Relaxed structures: Im-3m Nb(110) on C2/m Y2Si2O7(110)

7 cells of Nb(110) on 2 of Y2Si2O7(110), with [1-1-3] along [1-10]; the film is strained by +3.5% and −4.8% in the plane and +1.3% along its normal. The learned potential PET-MAD placed the film on the substrate, for up to three pairs of terminations. DFT then relaxed up to 6 Å on each side of the interface, with the rest of the substrate held and the rest of the film rigid, and the same atoms of each slab alone.

The interface (Nb35O56Si16Y16), relaxed in r2SCAN+rVV10:
123
Lattice="-0.6992 5.6056 0 -9.4354 0 0 0 0 46.08" pbc="T T F"
O -5.109 2.728 7.045
O -0.391 2.728 7.045
O -6.598 0.401 7.306
O -1.88 0.401 7.306
Y -8.299 4.125 7.657
Y -3.581 4.125 7.657
Si -5.935 1.703 7.989
Si -1.217 1.703 7.989
O -7.068 2.684 8.717
O -2.35 2.684 8.717
O -4.983 1.182 9.247
O -0.265 1.182 9.247
O -8.994 4.527 9.659
O -4.276 4.527 9.659
Si -9.172 0.114 10.366
Si -4.455 0.114 10.366
Y -7.544 3.091 10.86
Y -2.826 3.091 10.86
O -6.394 5.031 11.158
O -1.676 5.031 11.158
O -8.256 1.02 11.366
O -3.538 1.02 11.366
O -6.095 2.363 12.51
O -1.378 2.363 12.51
O -8.689 4.017 12.54
O -3.971 4.017 12.54
Y -6.815 0.287 12.938
Y -2.098 0.287 12.938
Si -5.171 3.362 13.411
Si -0.453 3.362 13.411
O -6.095 4.506 14.119
O -1.378 4.506 14.119
O -9.174 2.48 14.586
O -4.457 2.48 14.586
O -7.535 0.454 15.052
O -2.818 0.454 15.052
Si -8.46 1.598 15.761
Si -3.742 1.598 15.761
Y -6.815 4.674 16.233
Y -2.098 4.674 16.233
O -4.942 0.944 16.632
O -0.224 0.944 16.632
O -7.535 2.597 16.661
O -2.818 2.597 16.661
O -5.396 3.926 17.894
O -0.678 3.926 17.894
O -7.99 5.58 17.923
O -3.272 5.58 17.923
Y -6.116 1.849 18.322
Y -1.398 1.849 18.322
Si -9.19 4.925 18.794
Si -4.472 4.925 18.794
O -9.415 0.463 19.503
O -4.697 0.463 19.503
O -8.475 4.043 19.969
O -3.757 4.043 19.969
O -6.836 2.017 20.435
O -2.119 2.017 20.435
Si -7.76 3.161 21.144
Si -3.043 3.161 21.144
Y -5.417 0.631 21.617
Y -0.699 0.631 21.617
O -8.96 2.506 22.015
O -4.242 2.506 22.015
O -6.836 4.16 22.045
O -2.118 4.16 22.045
O -9.389 5.494 23.072
O -1.872 1.583 23.305
O -4.641 5.476 23.349
O -6.524 1.443 23.417
Y -5.421 3.415 23.748
Y -0.621 3.437 23.669
Si -7.807 0.755 24.127
Si -3.037 0.922 24.219
O -8.683 1.909 24.856
O -4.011 2.026 24.937
O -8.096 5.126 25.148
O -2.191 0.169 25.424
O -1.486 3.507 25.71
O -5.975 3.846 25.93
Si -7.263 4.69 26.509
Si -2.224 4.726 26.49
Y -9.624 2.073 26.858
Y -4.749 2.331 27.06
O -6.203 0.477 27.293
O -1.086 5.542 27.316
O -8.162 3.653 27.384
O -3.396 4.135 27.427
Nb -6.635 0.708 29.458
Nb -3.253 4.49 29.531
Nb -10.044 5.492 29.495
Nb -8.336 3.121 29.559
Nb -1.47 2.223 29.877
Nb -4.076 1.346 30.004
Nb -5.753 3.774 29.978
Nb -8.796 1.406 31.997
Nb -1.006 3.844 32.012
Nb -7.929 4.658 31.986
Nb -1.925 0.579 32.063
Nb -6.282 2.216 32.086
Nb -3.613 3.011 32.11
Nb -5.298 5.401 32.137
Nb -6.71 0.612 34.418
Nb -4.114 1.413 34.418
Nb -1.518 2.214 34.418
Nb -8.358 3.015 34.418
Nb -5.762 3.815 34.418
Nb -3.166 4.616 34.418
Nb -10.005 5.417 34.418
Nb -1.994 0.61 36.788
Nb -8.834 1.411 36.788
Nb -6.238 2.211 36.788
Nb -3.642 3.012 36.788
Nb -1.046 3.813 36.788
Nb -7.885 4.614 36.788
Nb -5.289 5.415 36.788
Nb -6.715 0.609 39.041
Nb -4.119 1.41 39.041
Nb -1.523 2.211 39.041
Nb -8.363 3.011 39.041
Nb -5.767 3.812 39.041
Nb -3.171 4.613 39.041
Nb -10.01 5.414 39.041

The strained slab of Im-3m Nb(110) alone (Nb35), relaxed in r2SCAN+rVV10:
35
Lattice="-0.6992 5.6056 0 -9.4354 0 0 0 0 22.4" pbc="T T F"
Nb -6.68 0.589 6.543
Nb -4.083 1.391 6.543
Nb -1.487 2.193 6.543
Nb -8.328 2.991 6.543
Nb -5.731 3.792 6.544
Nb -3.134 4.595 6.543
Nb -9.974 5.395 6.543
Nb -1.961 0.594 8.818
Nb -8.801 1.394 8.818
Nb -6.205 2.195 8.817
Nb -3.608 2.996 8.818
Nb -1.013 3.797 8.818
Nb -7.852 4.597 8.817
Nb -5.256 5.398 8.817
Nb -6.676 0.596 11.2
Nb -4.08 1.397 11.2
Nb -1.484 2.198 11.2
Nb -8.324 2.999 11.2
Nb -5.728 3.8 11.2
Nb -3.132 4.601 11.2
Nb -9.971 5.401 11.2
Nb -1.96 0.594 13.57
Nb -8.8 1.395 13.57
Nb -6.204 2.196 13.57
Nb -3.608 2.997 13.57
Nb -1.012 3.797 13.57
Nb -7.851 4.598 13.57
Nb -5.255 5.399 13.57
Nb -6.681 0.593 15.823
Nb -4.085 1.394 15.823
Nb -1.489 2.195 15.823
Nb -8.329 2.996 15.823
Nb -5.733 3.796 15.823
Nb -3.137 4.597 15.823
Nb -9.976 5.398 15.823
